Relaxed structures: Al0.125Ga0.875N/Al0.4375Ga0.5625N on AlN(0001)

Each layer is strained to the substrate's lattice, and an alloy is one quasirandom cell.

A superlattice of the two layers (Al16Ga32N48), relaxed in r2SCAN:
96
Lattice="6.204 0 0 -3.102 5.3728 0 0 0 31.0418" pbc="T T T"
N 1.511 0.912 0.619
N -0.003 3.541 0.609
N 3.105 3.587 0.609
N 4.69 0.914 0.689
Al 0.008 1.799 1.299
Ga 3.092 1.794 1.295
Ga -1.546 4.477 1.3
Ga 1.545 4.466 1.305
N 0.004 1.835 3.197
N 3.098 1.794 3.234
N -1.517 4.459 3.252
N 1.517 4.455 3.256
Ga 1.543 0.899 3.899
Ga 4.661 0.9 3.889
Al 0 3.576 3.89
Ga 3.103 3.585 3.911
N 1.549 0.896 5.845
N 4.655 0.897 5.839
N -0.001 3.579 5.785
N 3.102 3.582 5.856
Ga -0.001 1.798 6.514
Ga 3.103 1.788 6.523
Ga -1.542 4.474 6.514
Ga 1.541 4.475 6.511
N -0.001 1.793 8.459
N 3.102 1.787 8.474
N -1.546 4.478 8.466
N 1.545 4.478 8.464
Ga 1.546 0.896 9.149
Ga 3.101 3.584 9.136
Ga 4.657 0.895 9.152
Ga 0 3.579 9.151
N 1.513 0.914 11.104
N 4.689 0.913 11.109
N 0 3.541 11.098
N 3.1 3.585 11.083
Al 0 1.794 11.753
Ga 3.1 1.789 11.752
Ga -1.547 4.477 11.757
Ga 1.545 4.475 11.764
N 0.001 1.833 13.65
N 3.099 1.789 13.696
N -1.515 4.459 13.705
N 1.514 4.457 13.718
Ga 4.664 0.9 14.35
Ga 1.539 0.896 14.356
Al -0.005 3.572 14.351
Ga 3.106 3.586 14.356
N 1.513 0.874 16.312
N 4.691 0.916 16.299
N -0.037 3.558 16.257
N 3.139 3.603 16.297
Al 0.005 1.799 16.931
Ga 3.099 1.79 16.936
Al -1.543 4.475 16.931
Ga 1.544 4.471 16.93
N 0.035 1.811 18.826
N -1.549 4.477 18.839
N 3.07 1.81 18.876
N 1.552 4.439 18.878
Al 1.55 0.892 19.471
Ga 4.657 0.899 19.496
Al -0.005 3.58 19.467
Al 3.11 3.583 19.478
N -0.001 3.583 21.349
N 1.586 0.912 21.366
N 4.62 0.913 21.44
N 3.105 3.543 21.367
Ga 0.01 1.794 22.046
Al 3.093 1.798 22.044
Ga -1.552 4.477 22.044
Ga 1.554 4.466 22.055
N 3.095 1.832 23.947
N 0.005 1.795 23.982
N -1.584 4.46 23.992
N 1.581 4.454 24.009
Ga 4.646 0.901 24.635
Al 3.106 3.577 24.633
Ga 1.556 0.895 24.651
Ga -0.006 3.584 24.663
N 3.142 3.6 26.526
N 1.521 0.875 26.605
N 4.685 0.918 26.587
N -0.035 3.564 26.613
Al 0.005 1.793 27.223
Ga 3.101 1.799 27.23
Al -1.555 4.476 27.226
Ga 1.56 4.473 27.222
N 0.035 1.81 29.109
N -1.553 4.478 29.131
N 3.07 1.812 29.177
N 1.554 4.44 29.17
Al 1.542 0.892 29.765
Ga 4.665 0.9 29.789
Al -0.006 3.576 29.758
Al 3.11 3.588 29.772

A superlattice of the two layers (Al14Ga34N48), relaxed in r2SCAN:
96
Lattice="6.204 0 0 -3.102 5.3728 0 0 0 31.0418" pbc="T T T"
N 3.097 1.792 0.576
N 0.003 1.832 0.66
N -1.516 4.457 0.655
N 1.516 4.454 0.659
Ga 1.557 0.898 1.298
Ga 4.645 0.899 1.289
Al -0.001 3.581 1.301
Ga 3.102 3.575 1.297
N 1.554 0.896 3.241
N 4.648 0.897 3.236
N -0.002 3.583 3.187
N 3.102 3.578 3.244
Ga -0.002 1.798 3.897
Ga 3.102 1.789 3.925
Ga -1.545 4.474 3.906
Ga 1.543 4.475 3.902
N -0.001 1.792 5.842
N 3.101 1.788 5.869
N -1.548 4.477 5.854
N 1.546 4.478 5.851
Ga 1.544 0.896 6.535
Ga 4.658 0.895 6.535
Ga 0 3.578 6.534
Ga 3.101 3.585 6.526
N 1.513 0.913 8.49
N 4.69 0.913 8.49
N 0 3.542 8.483
N 3.101 3.585 8.469
Al -0.001 1.794 9.137
Ga 3.102 1.789 9.133
Ga -1.548 4.476 9.145
Ga 1.546 4.476 9.148
N -0.001 1.831 11.034
N 3.102 1.791 11.073
N -1.517 4.458 11.092
N 1.516 4.459 11.097
Ga 1.542 0.898 11.732
Ga 4.661 0.9 11.737
Al -0.002 3.574 11.723
Ga 3.103 3.584 11.743
N -0.003 3.578 13.616
N 1.547 0.894 13.674
N 4.655 0.896 13.684
N 3.103 3.583 13.682
Ga 0.002 1.799 14.349
Ga 3.098 1.791 14.348
Ga -1.544 4.473 14.349
Ga 1.542 4.47 14.34
N 0.033 1.811 16.301
N 3.067 1.809 16.292
N 1.549 4.437 16.293
N -1.55 4.477 16.314
Al 1.554 0.894 16.916
Ga 4.648 0.895 16.926
Al -0.002 3.584 16.911
Al 3.102 3.579 16.911
N 1.588 0.914 18.805
N 3.101 3.542 18.799
N 0.002 3.585 18.787
N 4.617 0.912 18.87
Ga 0.009 1.794 19.476
Al 3.094 1.798 19.479
Ga -1.554 4.476 19.474
Ga 1.554 4.467 19.494
N 0.004 1.795 21.41
N 3.096 1.832 21.378
N -1.584 4.46 21.42
N 1.582 4.455 21.442
Ga 1.556 0.895 22.078
Ga 4.646 0.902 22.064
Ga -0.006 3.583 22.09
Al 3.106 3.577 22.059
N 3.143 3.601 23.946
N 1.521 0.875 24.029
N 4.687 0.918 24.011
N -0.034 3.564 24.039
Al 0.006 1.792 24.647
Ga 3.102 1.801 24.647
Al -1.556 4.476 24.646
Ga 1.563 4.473 24.642
N 0.037 1.807 26.533
N -1.555 4.478 26.548
N 3.071 1.814 26.586
N 1.56 4.439 26.586
Al 1.548 0.892 27.178
Ga 4.661 0.9 27.202
Al -0.005 3.58 27.163
Al 3.111 3.585 27.195
N -0.002 3.581 29.04
N 1.582 0.912 29.07
N 4.624 0.914 29.139
N 3.106 3.546 29.08
Al 3.094 1.795 29.733
Ga -1.547 4.477 29.748
Ga 0.009 1.798 29.757
Ga 1.548 4.466 29.753
